Relaxed structures: amorphous Ta45Si35La20 oxide

A learned potential made each cell by melting and quenching, and set its density. DFT then relaxed only the atoms.

A cell of the glass (La5O53Si9Ta11), relaxed in r2SCAN:
78
Lattice="10.4768 0 0 0 10.4768 0 0 0 10.4768" pbc="T T T"
O 4.595 4.432 0.014
Ta 6.441 0.527 0.146
O 2.134 3.445 0.157
O 4.785 9.95 0.266
O 8.225 1.298 0.465
Si 3.161 10.147 0.453
O 0.208 8.275 0.584
La 6.112 7.383 0.659
O 5.423 1.949 1.049
O 6.881 5.046 1.142
O 0.441 1.644 1.172
O 8.568 6.984 1.296
Si 9.367 1.568 1.609
Ta 8.783 4.985 1.551
Ta 5.484 3.734 1.722
O 0.149 5.753 1.773
Si 10.127 7.336 1.755
O 2.862 10.35 2.016
O 9.052 3.052 2.308
O 6.588 10.389 2.322
O 5.147 7.528 2.63
O 9.252 0.37 2.682
O 3.946 3.955 2.668
O 6.587 3.257 3.207
O 10.356 7.886 3.238
La 4.323 0.885 3.434
O 8.426 5.298 3.436
Ta 7.723 0.013 3.834
La 2.027 4.671 3.914
O 3.041 6.793 4.083
Si 4.433 7.696 4.057
Ta 8.508 3.467 4.328
O 3.835 9.219 4.344
O 8.087 8.862 4.517
O 10.275 3.819 4.621
La 1.528 8.689 4.638
O 8.384 1.64 4.719
O 3.034 2.488 4.764
O 6.179 0.432 5.102
O 5.468 7.372 5.286
La 8.757 6.859 5.359
O 7.717 4.524 5.815
O 0.655 6.77 5.846
O 0.124 9.92 6.126
O 2.271 4.485 6.353
Ta 2.742 2.605 6.638
O 6.061 2.716 6.722
O 3.96 0.942 6.754
Ta 5.748 0.83 6.941
O 1.223 1.666 6.861
O 3.254 7.164 6.983
Si 6.7 4.163 7.055
O 5.558 5.304 7.137
Ta 5.149 7.159 7.255
O 9.096 2.16 7.366
Ta 1.635 6.119 7.439
Ta 10.147 0.507 7.532
O 7.492 7.515 7.507
O 5.823 9.349 7.457
O 8.321 10.144 7.588
O 10.464 4.91 7.794
Si 7.321 9 8.147
O 3.491 3.076 8.374
O 7.616 4.168 8.381
Ta 9.455 3.605 8.581
O 0.872 7.471 8.575
O 6.206 1.117 8.885
O 2.569 5.399 8.962
O 0.307 9.962 9.02
O 5.136 7.276 9.079
O 0.308 2.179 9.155
Si 3.274 4.106 9.633
Si 0.975 8.629 9.686
O 7.205 9.231 9.79
O 2.536 0.95 10.125
O 2.507 8.871 10.156
Si 1.372 2.04 10.385
O 9.329 4.107 10.415

A cell of the glass (La5O53Si9Ta11), relaxed in r2SCAN:
78
Lattice="10.4768 0 0 0 10.4768 0 0 0 10.4768" pbc="T T T"
O 8.639 9.806 0.167
O 7.635 2.23 0.316
O 0.167 5.181 0.53
Si 9.43 6.233 0.533
O 1.839 7.301 0.556
O 10.433 1.726 0.659
O 8.018 5.54 1.011
Si 3.809 0.529 1.073
Si 8.956 1.973 1.263
O 2.562 9.974 1.313
O 2.781 4.731 1.62
O 9.561 7.445 1.582
O 5.206 0.199 1.816
O 3.296 1.838 1.921
O 7.065 8.593 2.047
O 8.926 3.326 2.149
Ta 2.125 8.085 2.131
Ta 8.905 9.156 2.106
O 6.271 4.044 2.168
O 8.782 0.738 2.345
Si 7.785 4.491 2.277
O 4.099 8.047 2.269
O 0.55 9.219 2.553
La 1.204 1.118 2.781
La 5.376 2.268 3.195
Si 2.374 4.864 3.207
Ta 5.471 9.088 3.175
O 1.942 6.472 3.265
O 1.39 3.655 3.677
O 8.105 5.031 3.79
O 8.789 9.318 4.021
O 6.536 0.167 4.051
O 3.749 4.601 4.161
O 3.903 9.868 4.213
O 5.899 7.852 4.464
O 10.043 1.367 4.708
Ta 8.298 0.539 4.839
O 7.631 2.522 4.777
O 2.045 1.19 5.124
Si 8.286 4.008 5.062
O 4.605 1.982 5.37
O 9.811 3.911 5.556
Ta 0.832 2.707 5.665
Ta 3.771 0.449 5.773
Si 3.661 4.552 5.802
O 2.364 3.743 6.274
O 7.469 4.756 6.262
O 3.395 6.11 6.259
La 7.013 7.829 6.383
O 8.166 10.277 6.545
O 4.983 4.174 6.652
O 9.333 7.186 6.688
O 5.311 10.079 6.723
O 0.542 2.084 7.334
Si 6.346 4.59 7.414
O 1.646 8.157 7.377
O 3.125 0.283 7.679
Ta 2.981 6.918 7.872
O 4.32 8.182 8.016
O 6.251 6.047 8.087
Ta 10.409 7.489 8.073
O 6.747 3.452 8.522
O 10.084 9.361 8.469
O 8.715 1.502 8.641
O 1.25 6.06 8.614
O 7.017 8.743 8.599
Ta 4.766 10.116 8.626
Ta 8.355 10.065 8.807
O 6.397 0.792 8.959
La 1.417 1.35 9.228
Si 7.32 2.125 9.209
O 3.624 5.99 9.507
O 9.251 6.86 9.524
O 2.08 3.507 9.639
O 3.839 0.909 9.957
La 5.818 7.122 10.168
O 4.887 9.089 10.202
Ta 2.01 5.136 10.394

A cell of the glass (La5O53Si9Ta11), relaxed in r2SCAN:
78
Lattice="10.4768 0 0 0 10.4768 0 0 0 10.4768" pbc="T T T"
O 2.566 4.727 0.072
O 8.994 8.593 0.395
O 9.301 5.426 0.515
O 3.463 9.796 0.629
O 5.447 8.06 0.74
O 5.398 4.427 0.781
O 1.095 0.993 1.042
Ta 7.306 8.76 1.222
Ta 3.057 1.055 1.329
O 4.559 2.169 1.589
Ta 3.743 7.906 1.6
Ta 3.726 4.192 1.718
O 2.182 2.94 2.044
O 1.7 8.341 1.962
O 3.564 6.085 2.097
O 9.257 2.32 2.228
O 7.283 10.283 2.226
O 7.522 7.415 2.421
La 6.805 1.954 2.725
La 8.998 5.629 2.727
Ta 0.433 1.92 2.807
O 2.803 0.454 3.138
O 10.421 10.463 3.111
O 4.173 8.669 3.238
O 4.515 4.05 3.487
O 7.11 4.429 3.509
Ta 0.773 8.851 3.568
O 0.24 3.91 3.66
O 10.146 7.45 3.784
O 5.339 0.711 4.215
O 5.686 6.598 4.584
Ta 3.932 10.152 4.597
O 0.743 1.827 4.789
Ta 5.746 4.659 4.821
O 1.97 9.05 5.002
Si 0.358 3.385 5.198
O 8.198 1.068 5.433
O 7.652 8.858 5.436
O 6.631 3.13 5.648
O 9.339 3.433 5.87
O 10.087 9.684 5.915
O 3.026 0.604 6.008
O 1.471 4.223 6.026
Ta 6.272 7.712 5.953
O 4.188 4.658 6.097
O 4.814 8.869 6.051
Si 8.531 10.089 6.117
Si 8.029 2.523 6.215
O 7.077 5.806 6.491
Ta 1.327 10.417 6.626
Si 2.831 4.371 6.923
O 0.539 1.352 7.462
O 2.878 2.913 7.681
O 8.053 10.164 7.657
O 7.889 2.318 7.802
O 2.644 5.565 8.04
O 6.313 7.513 7.97
Si 7.287 6.139 8.093
O 1.808 9.479 8.148
O 4.806 0.835 8.206
O 8.783 6.558 8.543
Si 3.982 2.135 8.617
O 10.294 4.386 8.755
O 4.977 3.347 8.94
La 4.629 9.164 8.934
Ta 7.743 0.922 9.163
O 6.835 5.032 9.156
La 0.69 2.521 9.425
Si 9.829 5.709 9.514
Si 2.305 6.016 9.575
O 0.751 6.637 9.634
O 9.422 0.789 9.829
O 3.007 1.726 9.876
Si 6.138 3.797 9.942
O 6.672 10.044 9.969
O 3.127 7.339 10.076
O 7.053 2.498 10.336
La 0.554 9.191 10.304

A cell of the glass (La5O53Si9Ta11), relaxed in r2SCAN:
78
Lattice="10.4768 0 0 0 10.4768 0 0 0 10.4768" pbc="T T T"
O 5.975 3.265 0.252
O 7.798 5.173 0.323
Ta 1.454 10.212 0.326
La 4.704 8.037 0.412
O 2.54 8.726 0.396
O 2.812 3.549 0.58
O 5.157 5.751 0.619
O 5.304 0.768 0.734
O 10.073 6.196 1.001
O 10.168 10.144 1.05
O 10.269 3.613 1.381
O 2.179 0.455 2.003
O 7.544 0.156 2.079
Si 5.951 0.338 2.16
O 8.985 8.235 2.319
La 3.061 5.003 2.385
O 5.291 9.351 2.501
Ta 9.299 10.172 2.822
Ta 9.904 6.63 2.921
O 9.66 1.565 3.094
O 1.2 6.429 3.207
O 5.513 1.331 3.347
Ta 10.162 3.347 3.266
O 9.101 4.973 3.254
O 4.157 6.94 3.269
Si 1.992 0.045 3.574
O 0.578 9.738 3.612
O 1.47 3.631 3.769
O 4.22 3.586 3.915
Ta 4.748 8.371 4.192
O 3.199 9.612 4.217
Si 5.344 2.506 4.43
O 6.61 8.005 4.493
O 2.047 1.31 4.609
O 8.615 9.88 4.631
O 6.814 3.057 4.777
O 9.338 7.129 4.919
O 9.488 3.331 5.165
Ta 2.717 3.021 5.363
O 4.455 2.008 5.718
Ta 8.055 8.462 5.667
Si 8.026 3.283 5.84
O 2.535 4.864 5.854
O 4.515 8.362 6.126
O 5.181 5.399 6.381
O 7.827 4.743 6.541
La 0.017 6.075 6.781
O 6.91 9.622 6.761
La 3.061 0.071 6.867
O 0.888 10.306 6.911
O 7.941 2.159 6.972
O 2.285 2.492 7.09
O 7.066 7.083 7.113
Si 6.563 5.534 7.216
O 1.972 7.072 7.195
Ta 3.508 6.002 7.285
O 9.4 8.525 7.274
Ta 5.772 8.621 7.906
Si 10.248 9.803 7.903
O 9.2 0.456 8.469
Si 8.206 1.732 8.509
O 3.182 4.712 8.533
O 4.564 7.109 8.478
O 4.493 9.764 8.579
O 6.319 4.977 8.713
O 9.599 5.98 8.91
O 4.256 2.129 9.097
O 6.795 1.273 9.151
Ta 2.488 3.039 9.348
O 0.74 3.898 9.274
O 0.409 9.184 9.289
O 8.746 3 9.373
O 1.834 1.151 9.636
O 6.706 8.412 9.585
Si 5.556 1.87 10.008
Ta 9.627 4.506 10.216
La 8.996 7.906 10.214
Si 6.274 4.823 10.35

A cell of the glass (La6O55Si8Ta12), relaxed in r2SCAN:
81
Lattice="10.6275 0 0 0 10.6275 0 0 0 10.6275" pbc="T T T"
O 1.205 0.038 0.362
Ta 1.874 6.938 0.392
O 4.219 3.95 0.733
O 9.645 3.937 0.796
O 8.501 6.296 0.915
Si 7.67 7.703 0.88
O 6.933 4.177 1.085
Ta 10.405 9.425 1.123
O 5.012 0.284 1.272
O 3.476 7.691 1.294
Si 8.362 4.783 1.488
O 6.17 7.595 1.548
O 2.058 5.351 1.599
O 0.665 7.797 1.649
O 8.646 8.772 1.614
Si 3.423 4.567 2.004
O 10.602 10.266 2.72
O 2.774 3.277 2.833
O 4.39 5.539 2.845
Si 5.305 0.325 2.851
Ta 4.679 7.524 2.985
O 8.646 4.741 3.081
O 6.673 1.168 3.288
La 0.182 3.904 3.302
O 5.31 9.427 3.434
O 9.489 1.833 3.489
O 4.063 1.1 3.588
Si 2.923 2.118 4.004
O 3.006 7.775 4.019
O 1.43 1.484 4.125
Si 8.032 1.426 4.152
O 5.873 7.059 4.323
Ta 10.539 0.306 4.592
O 8.528 10.543 4.655
O 1.279 5.696 4.774
O 0.597 9.204 5.093
O 7.934 2.573 5.302
La 6.796 4.974 5.255
Ta 1.594 7.547 5.266
O 3.186 2.902 5.365
La 6.881 8.872 5.613
O 10.459 3.898 5.667
O 7.719 6.846 6.247
O 5.753 0.165 6.308
O 10.177 1.151 6.292
O 4.6 5.429 6.295
Si 0.693 5.119 6.487
O 5.652 3.09 6.586
O 0.218 6.694 6.661
O 2.736 7.672 6.713
Ta 9.192 2.971 6.987
Ta 3.873 3.632 6.991
O 2.192 4.783 7.108
O 8.015 4.322 7.215
O 8.694 9.305 7.544
Ta 5.928 1.348 7.677
O 7.912 1.401 7.708
Ta 3.932 6.556 7.749
O 10.452 4.493 7.923
O 5.303 7.726 7.864
O 3.889 2.037 8.03
La 8.65 6.794 8.241
O 0.713 10.476 8.299
Ta 9.437 0.149 8.362
O 4.322 4.743 8.703
O 9.858 2.334 8.792
O 5.594 0.207 9.096
O 6.866 5.577 9.331
O 6.063 2.704 9.425
O 3.114 10.006 9.422
O 3.156 6.984 9.483
Si 1.535 9.894 9.569
Ta 0.155 3.844 9.813
O 0.898 8.422 9.939
O 7.434 8.142 9.982
Ta 5.804 4.343 10.11
O 0.691 5.682 10.057
La 5.091 8.787 10.104
O 9.373 10.293 10.138
O 1.643 2.974 10.231
La 3.703 1.53 10.364

A cell of the glass (La4O54Si9Ta12), relaxed in r2SCAN:
79
Lattice="10.4858 0 0 0 10.4858 0 0 0 10.4858" pbc="T T T"
O 0.351 8.428 0.046
Si 6.531 4.435 0.336
Si 1.949 8.203 0.326
O 2.842 9.568 0.404
O 4.456 1.189 0.824
O 0.379 5.877 0.877
Si 6.037 1.47 1.138
O 6.482 3.04 1.119
La 8.841 10.464 1.216
O 1.557 3.873 1.517
O 6.288 5.535 1.505
O 2.117 7.614 1.828
O 3.449 5.531 1.867
O 9.991 1.71 2.132
La 8.743 6.21 2.14
O 7.9 8.504 2.423
O 6.737 0.888 2.459
Ta 1.51 5.855 2.504
O 5.199 7.93 2.608
Ta 4.889 5.972 2.899
O 10.102 4.585 2.97
Ta 0.563 2.885 3.055
O 2.293 2 3.201
Si 6.63 8.252 3.418
O 0.352 7 3.606
O 6.878 6.616 3.858
O 4.907 4.409 4.083
O 1.957 4.717 4.077
O 3.717 6.576 4.354
O 10.277 9.602 4.415
O 4.336 0.919 4.537
La 3.732 9.084 4.452
O 6.197 9.248 4.577
Si 2.866 1.598 4.664
O 0.198 2.364 4.82
La 6.593 1.669 4.901
O 7.486 4.061 5.041
O 1.95 0.385 5.258
Ta 3.455 4.75 5.324
Ta 10.467 8.007 5.341
O 8.961 6.779 5.422
O 8.633 0.951 5.466
O 2.961 2.929 5.598
O 1.839 8.059 5.634
Ta 10.41 0.688 5.775
Ta 7.467 5.699 5.769
O 5.821 6.604 6.197
O 9.883 9.41 6.843
O 4.801 4.135 6.882
O 3.973 8.41 6.871
O 2.903 5.785 6.971
O 6.575 1.137 7.33
Si 5.35 7.667 7.317
O 0.343 7.251 7.441
O 0.508 1.408 7.479
O 7.922 5.339 7.606
Ta 2.199 7.732 7.637
O 6.477 8.727 7.651
O 1.548 9.32 8.259
Ta 4.22 4.983 8.381
O 4.954 6.729 8.594
Ta 6.57 10.391 8.611
Ta 9.989 8.827 8.757
O 10.236 4.995 8.936
Si 8.768 5.658 8.945
Si 0.891 1.283 9.049
O 8.872 7.236 9.235
O 8.319 9.683 9.181
O 4.731 10.267 9.154
O 2.663 4.34 9.297
O 2.491 1.217 9.411
O 5.473 4.319 9.635
O 2.435 7.219 9.557
O 10.413 0.18 9.705
O 0.406 2.635 9.851
Si 3.603 0.325 10.187
Ta 1.033 4.342 10.193
O 8.003 4.938 10.267
O 6.894 0.809 10.391
